Relaxed structures from a DFT study of Na on Ga's site at the threading screw (c-type) dislocation in GaN (P63mc)

They can include metastable forms and reference structures, such as a clean host or a free molecule. Learned potentials proposed many of the starting structures, and made any amorphous part.

The defect in the dipole's cell (Ga335N336Na, charge +1, net moment 1 μB), relaxed in r2SCAN:
672
Lattice="17.5781 -19.2567 2.5678 20.6375 19.2567 -2.5087 0 0 10.3674" pbc="T T T"
N 15.362 13.3 -1.368
N 16.958 10.537 -1.331
N 23.301 10.578 -1.313
N 24.888 13.337 -1.297
N 20.13 10.556 -1.244
N 18.531 13.318 -1.176
N 21.709 13.331 -1.159
N 23.284 16.095 -0.988
Ga 13.751 8.684 -0.912
Ga 26.515 8.744 -0.908
N 20.102 16.085 -0.933
Ga 15.338 11.443 -0.787
Ga 15.349 5.942 -0.661
Ga 24.898 6.027 -0.704
Ga 16.939 8.699 -0.682
Ga 23.316 8.744 -0.68
Ga 24.919 11.484 -0.742
Ga 20.132 8.716 -0.603
Ga 18.529 11.457 -0.612
Ga 21.722 11.475 -0.599
Ga 16.922 14.2 -0.55
Ga 18.544 5.96 -0.516
Ga 21.735 5.972 -0.529
Ga 23.315 14.223 -0.51
Ga 23.358 3.225 -0.377
Ga 20.119 14.21 -0.45
Ga 16.963 3.208 -0.334
Ga 20.159 3.22 -0.291
N 4.249 3.236 -0.248
Ga 18.511 16.945 -0.215
Ga 21.701 16.961 -0.216
Ga 12.202 0.46 0.015
Ga 15.392 0.465 -0.014
Ga 18.579 0.468 -0.004
Ga 21.76 0.479 0.003
N 32.814 3.208 0.03
N 7.497 3.224 0.058
N 9.266 0.386 0.231
Ga 2.636 2.285 0.236
Ga 23.384 -2.277 0.376
Ga 5.831 2.282 0.353
Ga 34.468 2.269 0.408
N 28.181 -3.313 0.494
Ga 13.829 -2.28 0.476
N 9.056 5.942 0.502
N 31.238 5.969 0.475
Ga 26.545 -2.263 0.6
N 29.598 3.163 0.645
Ga 31.262 2.226 0.675
N 10.622 8.696 0.699
N 29.659 8.735 0.721
Ga 24.964 -5.05 0.784
N 8.946 -3.139 0.769
N 10.744 3.208 0.805
Ga 32.878 5.033 0.848
N 7.426 -5.915 0.91
Ga 12.245 -5.014 0.901
Ga 10.635 -2.24 0.931
Ga 9.055 2.38 0.87
Ga 7.397 5.024 0.873
N 28.073 5.96 0.894
N 12.226 5.939 0.971
N 13.793 8.697 1.043
N 26.486 8.733 1.048
Ga 10.652 -7.755 1.132
Ga 26.552 -7.825 1.086
N 29.041 -0.578 1.06
Ga 28.107 -5.09 1.206
N 31.34 -3.184 1.198
Ga 8.987 7.768 1.151
N 15.376 11.461 1.168
N 24.894 11.499 1.213
N 5.809 -3.16 1.311
N 26.532 3.15 1.284
Ga 29.707 5.012 1.289
N 15.376 5.919 1.296
N 24.905 5.955 1.251
N 16.96 8.695 1.273
N 23.31 8.725 1.274
N 18.543 11.469 1.341
Ga 9.061 -4.977 1.355
N 13.807 3.133 1.434
Ga 10.587 5.016 1.39
N 18.555 5.935 1.439
N 21.735 5.945 1.426
N 20.136 8.709 1.35
N 21.716 11.484 1.354
N 16.957 14.23 1.404
N 23.299 14.254 1.445
Ga 7.474 -7.759 1.486
Ga 29.734 -7.821 1.457
Ga 29.619 -2.393 1.537
Ga 12.165 7.778 1.539
Ga 28.115 7.804 1.52
N 20.123 14.239 1.504
N 34.494 -3.168 1.554
N 16.98 3.163 1.623
N 23.348 3.173 1.581
Ga 31.305 -5.068 1.713
N 7.163 -0.369 1.659
N 20.164 3.176 1.666
Ga 13.751 10.53 1.657
Ga 26.52 10.569 1.701
N 18.526 16.993 1.74
N 21.7 17 1.739
Ga 5.872 -5.026 1.777
N 4.164 -0.391 1.806
N 28.295 0.217 1.838
Ga 28.134 2.24 1.833
Ga 26.535 5.048 1.767
Ga 15.347 7.778 1.841
Ga 24.929 7.812 1.827
Ga 7.395 -2.251 1.883
N 1.027 -0.412 1.862
N 32.91 -0.394 1.913
N 36.088 -0.422 1.94
N 15.42 0.393 1.942
N 25.003 0.378 1.948
Ga 13.756 5.022 1.865
Ga 16.94 10.532 1.898
Ga 23.329 10.562 1.917
Ga 15.344 13.272 1.862
Ga 24.924 13.32 1.93
N 12.255 0.287 1.971
N 18.598 0.416 1.953
N 21.787 0.419 1.962
Ga 12.236 2.216 2.05
Ga 18.543 7.791 1.993
Ga 21.737 7.802 1.988
Ga 20.134 10.546 1.987
Ga 16.955 5.038 2.092
Ga 20.149 5.048 2.15
Ga 23.342 5.051 2.056
Ga 18.531 13.286 2.053
Ga 21.726 13.303 2.07
Ga 4.246 -2.28 2.187
Ga 32.878 -2.319 2.202
N 2.62 2.348 2.192
Ga 24.944 2.286 2.227
Ga 23.317 16.056 2.239
N 15.398 -16.03 2.321
N 18.61 -16.026 2.258
N 17.021 -2.337 2.272
N 20.213 -2.33 2.256
N 23.414 -2.335 2.338
Ga 8.807 0.341 2.307
Ga 15.388 2.285 2.311
N 5.806 2.377 2.303
Ga 20.12 16.038 2.295
N 13.839 -2.361 2.428
Ga 18.572 2.297 2.387
Ga 21.761 2.304 2.378
N 34.453 2.334 2.372
N 17.005 -13.289 2.506
N 20.214 -13.289 2.512
N 18.616 -5.072 2.48
N 21.814 -5.071 2.531
N 18.611 -10.55 2.605
N 17.014 -7.812 2.626
N 20.215 -7.812 2.614
N 15.422 -5.078 2.579
N 26.637 -2.375 2.598
Ga 2.608 0.46 2.594
Ga 5.72 0.472 2.584
N 13.798 -13.286 2.657
N 23.428 -13.296 2.692
N 21.817 -10.554 2.684
N 15.408 -10.549 2.682
N 25.009 -5.073 2.741
Ga 13.851 -0.46 2.747
Ga 17.012 -0.454 2.693
Ga 20.19 -0.448 2.694
Ga 23.375 -0.444 2.719
Ga 34.561 0.439 2.724
Ga 37.679 0.452 2.683
N 31.254 2.372 2.665
Ga 17.021 -16.974 2.814
N 13.816 -7.811 2.79
N 23.414 -7.814 2.755
Ga 26.549 -0.49 2.791
N 8.968 2.267 2.826
N 7.424 5.055 2.826
N 32.852 5.091 2.804
N 25.019 -10.56 2.918
N 12.205 -10.531 2.906
N 12.233 -5.088 2.853
N 10.679 -2.422 2.892
Ga 31.716 0.616 2.948
N 26.606 -7.804 3.043
Ga 18.618 -3.202 2.972
Ga 21.801 -3.198 3.01
Ga 4.207 3.21 2.978
Ga 15.425 -14.22 3.132
Ga 18.612 -14.221 3.064
Ga 21.796 -14.225 3.149
N 10.61 -7.766 3.09
Ga 15.447 -3.208 3.061
Ga 10.721 -0.535 3.102
N 9.034 7.76 3.109
Ga 17.02 -11.467 3.237
Ga 20.204 -11.469 3.24
Ga 17.029 -5.959 3.199
Ga 20.208 -5.956 3.179
N 28.206 -5.043 3.171
Ga 24.985 -3.196 3.184
Ga 32.906 3.242 3.24
Ga 15.433 -8.713 3.338
Ga 18.615 -8.713 3.254
Ga 21.795 -8.716 3.323
Ga 23.385 -5.958 3.311
N 9.007 -4.988 3.316
Ga 7.381 3.175 3.271
N 29.64 5.026 3.25
Ga 13.832 -11.458 3.386
Ga 23.386 -11.476 3.403
N 7.43 -7.75 3.443
N 29.783 -7.798 3.414
Ga 13.855 -5.968 3.378
Ga 12.304 -3.237 3.358
N 10.631 4.966 3.351
Ga 24.974 -8.722 3.541
N 29.886 -2.3 3.464
N 12.207 7.748 3.496
N 28.069 7.796 3.478
Ga 12.241 -8.694 3.564
Ga 26.552 -5.959 3.617
N 13.787 10.527 3.612
Ga 10.652 -11.455 3.674
Ga 10.654 -5.927 3.718
N 5.838 -4.978 3.736
N 31.38 -5.038 3.668
Ga 28.162 -3.205 3.727
N 26.463 5.038 3.72
Ga 8.982 5.917 3.726
Ga 31.286 5.961 3.691
N 26.484 10.569 3.657
N 7.424 -2.172 3.842
N 27.963 2.206 3.771
N 13.8 4.983 3.823
N 15.377 7.763 3.795
N 24.893 7.806 3.779
N 15.356 13.319 3.815
Ga 9.062 -8.687 3.889
Ga 28.148 -8.726 3.876
Ga 29.616 3.219 3.875
N 18.55 7.782 3.946
N 21.722 7.794 3.941
Ga 10.573 8.688 3.926
Ga 29.698 8.729 3.948
N 16.955 10.544 3.852
N 20.129 10.557 3.94
N 23.306 10.567 3.871
N 24.888 13.332 3.886
Ga 9.078 -3.162 3.974
N 12.247 2.174 3.994
Ga 10.57 3.132 3.997
N 16.97 5.01 4.045
N 23.307 5.029 4.01
N 18.527 13.322 4.009
N 21.709 13.329 4.025
Ga 29.732 -5.976 4.055
Ga 7.475 -5.926 4.137
N 4.246 -2.234 4.143
N 20.141 5.025 4.103
Ga 28.098 5.976 4.131
N 32.955 -2.263 4.158
N 24.859 2.247 4.18
Ga 12.157 5.924 4.198
N 23.282 16.095 4.196
N 15.389 2.245 4.265
N 18.564 2.262 4.341
N 21.73 2.268 4.332
Ga 13.749 8.691 4.271
Ga 26.517 8.733 4.276
N 20.097 16.088 4.251
Ga 31.327 -3.26 4.434
Ga 15.334 11.456 4.394
Ga 24.92 11.479 4.442
Ga 5.893 -3.175 4.535
Ga 29.82 -0.693 4.462
N 2.642 0.499 4.547
N 5.846 0.532 4.516
Ga 26.463 3.252 4.494
Ga 15.348 5.945 4.523
Ga 24.915 5.989 4.474
Ga 16.938 8.703 4.501
Ga 23.324 8.73 4.502
N 16.984 -0.492 4.647
N 20.167 -0.487 4.648
N 37.672 0.49 4.637
Ga 20.133 8.717 4.58
Ga 18.528 11.46 4.571
Ga 21.724 11.472 4.584
Ga 16.918 14.21 4.635
N 13.781 -0.508 4.703
N 23.326 -0.493 4.673
N 26.435 -0.498 4.733
N 34.5 0.481 4.679
Ga 13.749 3.195 4.656
Ga 18.543 5.962 4.667
Ga 21.735 5.974 4.655
Ga 20.117 14.213 4.734
Ga 23.315 14.222 4.674
N 17.008 -16.921 4.771
Ga 34.508 -3.239 4.778
N 31.361 0.413 4.781
Ga 16.959 3.21 4.85
Ga 23.327 3.232 4.816
N 18.604 -3.229 4.927
Ga 7.508 -0.405 4.898
N 4.25 3.236 4.935
Ga 20.148 3.221 4.894
N 18.605 -14.177 5.018
N 15.396 -3.23 5.017
N 21.808 -3.23 4.967
Ga 4.259 -0.452 5.041
Ga 27.988 0.536 4.989
Ga 18.504 16.955 4.97
Ga 21.697 16.962 4.968
N 15.407 -14.18 5.087
N 21.802 -14.171 5.102
N 20.213 -5.969 5.133
N 25.018 -3.232 5.146
Ga 1.062 -0.465 5.094
N 10.467 -0.407 5.083
N 17.007 -11.442 5.191
N 20.209 -11.442 5.193
N 18.611 -8.705 5.207
N 17.008 -5.966 5.153
Ga 32.963 -0.542 5.198
Ga 36.105 -0.481 5.18
Ga 12.201 0.46 5.199
Ga 15.39 0.465 5.17
Ga 18.575 0.468 5.181
Ga 21.746 0.476 5.187
Ga 24.884 0.498 5.171
N 7.497 3.223 5.241
N 32.836 3.237 5.197
N 13.807 -11.436 5.34
N 15.406 -8.701 5.292
N 21.815 -8.711 5.276
N 13.797 -5.958 5.334
N 23.418 -5.974 5.267
N 12.168 -3.203 5.322
N 23.412 -11.455 5.357
N 9.265 0.384 5.415
Ga 2.638 2.285 5.421
Ga 15.436 -16.05 5.548
Ga 18.611 -16.049 5.486
N 12.2 -8.694 5.52
N 25.017 -8.726 5.496
Ga 17.011 -2.284 5.501
Ga 20.197 -2.282 5.484
Ga 5.831 2.281 5.537
N 10.609 -11.454 5.63
N 26.62 -5.965 5.572
Ga 23.38 -2.275 5.566
Ga 34.478 2.276 5.597
N 31.243 5.985 5.647
Ga 17.02 -13.297 5.735
Ga 20.199 -13.297 5.741
N 10.589 -5.929 5.678
Ga 18.613 -5.035 5.71
N 28.269 -3.167 5.685
Ga 13.828 -2.282 5.66
N 9.055 5.94 5.685
Ga 18.611 -10.543 5.835
N 9.018 -8.693 5.846
N 28.199 -8.735 5.832
Ga 20.205 -7.791 5.845
Ga 15.428 -5.034 5.809
Ga 21.796 -5.036 5.761
Ga 26.551 -2.266 5.821
N 29.597 3.246 5.799
Ga 13.844 -13.284 5.883
Ga 23.38 -13.308 5.918
Ga 15.429 -10.538 5.912
Ga 21.795 -10.549 5.913
Ga 17.021 -7.788 5.857
Ga 31.285 2.36 5.909
N 10.621 8.693 5.881
N 29.655 8.74 5.904
Ga 13.835 -7.783 6.02
Ga 23.388 -7.797 5.985
N 29.787 -5.96 6.007
Ga 24.972 -5.032 5.972
N 8.945 -3.142 5.953
N 10.743 3.207 5.988
Ga 32.889 5.06 6.042
Ga 24.979 -10.564 6.145
Ga 12.24 -10.532 6.131
N 7.425 -5.92 6.094
Ga 12.243 -5.018 6.085
Ga 10.634 -2.242 6.115
Ga 9.054 2.379 6.053
Ga 7.396 5.023 6.056
N 28.056 5.977 6.085
N 12.225 5.937 6.154
N 13.792 8.693 6.226
N 26.479 8.742 6.231
Ga 10.648 -7.762 6.316
Ga 26.564 -7.798 6.267
Ga 8.986 7.766 6.334
N 15.38 11.449 6.349
Ga 28.143 -5.012 6.377
N 31.311 -3.123 6.394
N 26.427 3.212 6.418
N 24.886 5.977 6.425
N 24.891 11.503 6.397
Ga 9.06 -4.98 6.538
N 5.807 -3.162 6.495
Ga 29.716 5.079 6.487
N 15.375 5.918 6.479
N 16.96 8.692 6.455
N 20.133 8.711 6.534
N 23.303 8.733 6.454
N 18.542 11.47 6.525
N 21.714 11.487 6.537
Ga 29.733 -7.802 6.641
N 13.805 3.133 6.617
Ga 10.586 5.015 6.573
N 18.553 5.934 6.622
N 21.729 5.949 6.61
N 16.956 14.233 6.589
N 23.297 14.255 6.628
Ga 7.473 -7.765 6.67
N 34.486 -3.157 6.738
Ga 12.164 7.776 6.722
Ga 28.108 7.82 6.709
N 20.122 14.24 6.687
N 7.161 -0.371 6.843
N 16.978 3.163 6.807
N 20.158 3.177 6.85
N 23.332 3.178 6.774
Ga 13.752 10.525 6.839
Ga 31.298 -5.031 6.889
Ga 29.675 -2.166 6.86
Ga 28.099 2.428 6.936
Ga 26.517 10.575 6.886
N 18.526 16.993 6.923
N 21.699 17.001 6.923
Ga 5.871 -5.029 6.961
N 1.016 -0.411 7.048
N 4.16 -0.392 6.991
N 28.153 0.433 7.012
Ga 13.756 5.021 7.049
Ga 26.505 5.074 6.96
Ga 15.347 7.776 7.024
Ga 24.919 7.825 7.009
Ga 15.352 13.255 7.043
Ga 7.394 -2.253 7.067
N 32.848 -0.366 7.14
N 36.053 -0.41 7.136
N 15.418 0.393 7.126
N 18.595 0.416 7.136
N 21.778 0.418 7.144
N 24.973 0.396 7.132
Ga 16.943 10.526 7.082
Ga 23.325 10.567 7.1
Ga 24.923 13.323 7.114
N 12.254 0.287 7.155
Ga 12.235 2.215 7.234
Ga 23.337 5.058 7.242
Ga 18.542 7.79 7.176
Ga 21.735 7.805 7.172
Ga 20.133 10.548 7.17
Ga 18.531 13.287 7.236
Ga 16.953 5.038 7.275
Ga 20.147 5.049 7.333
Ga 21.725 13.305 7.254
N 18.613 -16.024 7.441
Ga 4.245 -2.281 7.371
N 20.211 -2.33 7.44
Ga 32.874 -2.297 7.399
N 2.62 2.347 7.376
Ga 24.942 2.305 7.433
Ga 23.316 16.057 7.422
N 15.405 -16.026 7.503
N 17.02 -2.337 7.456
N 23.413 -2.333 7.524
N 29.376 -0.211 7.492
Ga 8.805 0.339 7.491
Ga 15.387 2.285 7.495
N 5.806 2.376 7.486
Ga 20.119 16.04 7.478
N 13.839 -2.361 7.611
Ga 18.569 2.297 7.571
Ga 21.754 2.304 7.562
N 34.454 2.346 7.553
N 17.008 -13.287 7.689
N 20.215 -13.289 7.695
N 18.616 -5.072 7.664
N 21.812 -5.071 7.715
N 13.805 -13.277 7.838
N 18.612 -10.55 7.788
N 17.015 -7.81 7.81
N 20.214 -7.811 7.798
N 15.422 -5.078 7.762
N 26.64 -2.382 7.771
Ga 2.602 0.459 7.778
Ga 5.718 0.47 7.767
N 23.427 -13.298 7.875
N 21.817 -10.554 7.867
N 15.411 -10.545 7.865
N 23.412 -7.815 7.938
N 25.005 -5.072 7.924
Ga 13.85 -0.46 7.931
Ga 17.011 -0.454 7.877
Ga 20.187 -0.448 7.879
Ga 23.369 -0.439 7.912
Ga 34.481 0.453 7.914
Ga 37.657 0.453 7.867
Ga 31.309 0.573 7.933
N 31.264 2.452 7.855
Ga 17.026 -16.972 7.999
N 13.817 -7.809 7.972
N 12.232 -5.088 8.037
Ga 26.539 -0.465 8
N 8.967 2.266 8.009
N 7.424 5.052 8.009
N 32.871 5.097 7.996
N 25.017 -10.564 8.1
N 12.208 -10.525 8.086
N 10.678 -2.422 8.075
Ga 18.613 -14.221 8.248
N 26.6 -7.818 8.221
Ga 15.447 -3.207 8.245
Ga 18.618 -3.202 8.156
Ga 21.8 -3.198 8.195
Ga 4.206 3.208 8.162
Ga 15.429 -14.217 8.317
Ga 21.796 -14.226 8.332
N 10.609 -7.764 8.273
N 28.197 -5.085 8.329
Ga 10.721 -0.535 8.285
N 9.031 7.754 8.292
Ga 17.021 -11.466 8.421
Ga 20.204 -11.469 8.424
Ga 18.615 -8.712 8.438
Ga 17.029 -5.958 8.383
Ga 20.207 -5.956 8.363
Ga 24.985 -3.19 8.382
Ga 32.91 3.228 8.438
N 29.7 5.15 8.435
Ga 15.434 -8.711 8.522
Ga 21.794 -8.717 8.506
Ga 23.382 -5.959 8.495
N 9.006 -4.987 8.499
Ga 12.303 -3.237 8.542
Ga 7.381 3.172 8.454
N 10.631 4.964 8.534
Ga 13.836 -11.45 8.57
Ga 23.384 -11.478 8.586
N 29.782 -7.808 8.597
N 7.428 -7.748 8.627
Ga 13.856 -5.966 8.561
Ga 12.242 -8.688 8.746
Ga 24.969 -8.729 8.722
N 28.024 2.682 8.743
N 12.207 7.742 8.68
N 28.071 7.829 8.663
Ga 26.544 -5.978 8.791
N 31.391 -5.073 8.84
N 29.87 -2.423 8.814
N 13.79 10.517 8.795
N 26.483 10.58 8.841
Ga 10.657 -11.438 8.855
Ga 10.654 -5.925 8.902
N 5.837 -4.977 8.919
Ga 28.133 -3.278 8.92
N 26.433 5.137 8.908
Ga 8.982 5.913 8.91
Ga 31.332 6.015 8.883
N 7.424 -2.171 9.026
Ga 29.7 3.335 9.028
N 13.801 4.981 9.006
N 15.379 7.759 8.979
N 24.881 7.837 8.963
Ga 9.061 -8.682 9.073
Ga 28.145 -8.731 9.059
N 18.551 7.78 9.13
N 21.721 7.795 9.126
Ga 10.572 8.679 9.11
Ga 29.706 8.743 9.131
Ga 29.732 -5.988 9.236
Ga 9.078 -3.161 9.157
N 12.248 2.173 9.178
Ga 10.57 3.13 9.181
N 16.972 5.009 9.229
N 23.309 5.034 9.196
Ga 7.474 -5.923 9.321
N 32.952 -2.265 9.346
N 4.246 -2.233 9.327
N 20.142 5.024 9.287
Ga 28.111 6.004 9.3
N 15.392 2.245 9.449
N 24.934 2.271 9.389
Ga 12.158 5.92 9.382
N 18.571 2.263 9.526
N 21.747 2.271 9.516
Ga 31.366 -3.319 9.633
Ga 29.717 -0.688 9.551
Ga 5.892 -3.174 9.719
N 2.638 0.499 9.731
N 5.845 0.532 9.7
Ga 26.522 3.351 9.667
N 16.987 -0.49 9.832
N 20.174 -0.483 9.833
N 37.661 0.49 9.82
Ga 13.75 3.194 9.84
N 26.459 -0.602 9.906
N 13.783 -0.508 9.887
N 23.34 -0.482 9.865
N 31.263 0.435 9.895
N 34.471 0.481 9.867
N 17.008 -16.919 9.955
Ga 34.509 -3.233 9.964
Na 27.904 0.996 10.02
N 18.604 -3.227 10.111
Ga 7.508 -0.404 10.082
N 18.607 -14.178 10.201
N 15.398 -3.228 10.201
N 21.805 -3.23 10.151
Ga 4.257 -0.451 10.224
N 15.415 -14.178 10.271
N 21.802 -14.173 10.285
N 17.008 -5.964 10.337
N 20.211 -5.969 10.317
N 25 -3.264 10.338
Ga 1.055 -0.463 10.274
Ga 32.876 -0.501 10.297
Ga 36.083 -0.479 10.349
N 10.467 -0.405 10.267
Ga 24.965 0.445 10.339
N 17.01 -11.441 10.374
N 20.208 -11.444 10.376
N 18.611 -8.705 10.391
N 23.408 -11.461 10.54
N 13.814 -11.429 10.524
N 15.409 -8.697 10.475
N 21.81 -8.716 10.459
N 13.8 -5.952 10.517
N 23.408 -5.987 10.45
N 12.169 -3.2 10.505
Ga 15.433 -16.051 10.73
Ga 18.61 -16.05 10.67
N 12.207 -8.678 10.702
N 25.006 -8.743 10.678
N 26.594 -6.013 10.749
Ga 17.012 -2.282 10.685
Ga 20.199 -2.28 10.667
N 10.63 -11.412 10.809
Ga 17.024 -13.297 10.919
Ga 20.2 -13.299 10.925
N 10.591 -5.923 10.861
Ga 18.613 -5.034 10.894
Ga 21.795 -5.037 10.944
Ga 18.613 -10.543 11.019
N 9.021 -8.68 11.029
N 28.195 -8.748 11.016
Ga 17.023 -7.786 11.041
Ga 20.205 -7.791 11.028
Ga 15.431 -5.031 10.993
Ga 13.855 -13.28 11.068
Ga 23.379 -13.312 11.102
Ga 21.793 -10.552 11.097
Ga 15.435 -10.535 11.096
Ga 13.841 -7.775 11.204
Ga 23.383 -7.805 11.168
N 29.782 -5.985 11.195
Ga 24.975 -10.574 11.329
Ga 12.256 -10.511 11.317
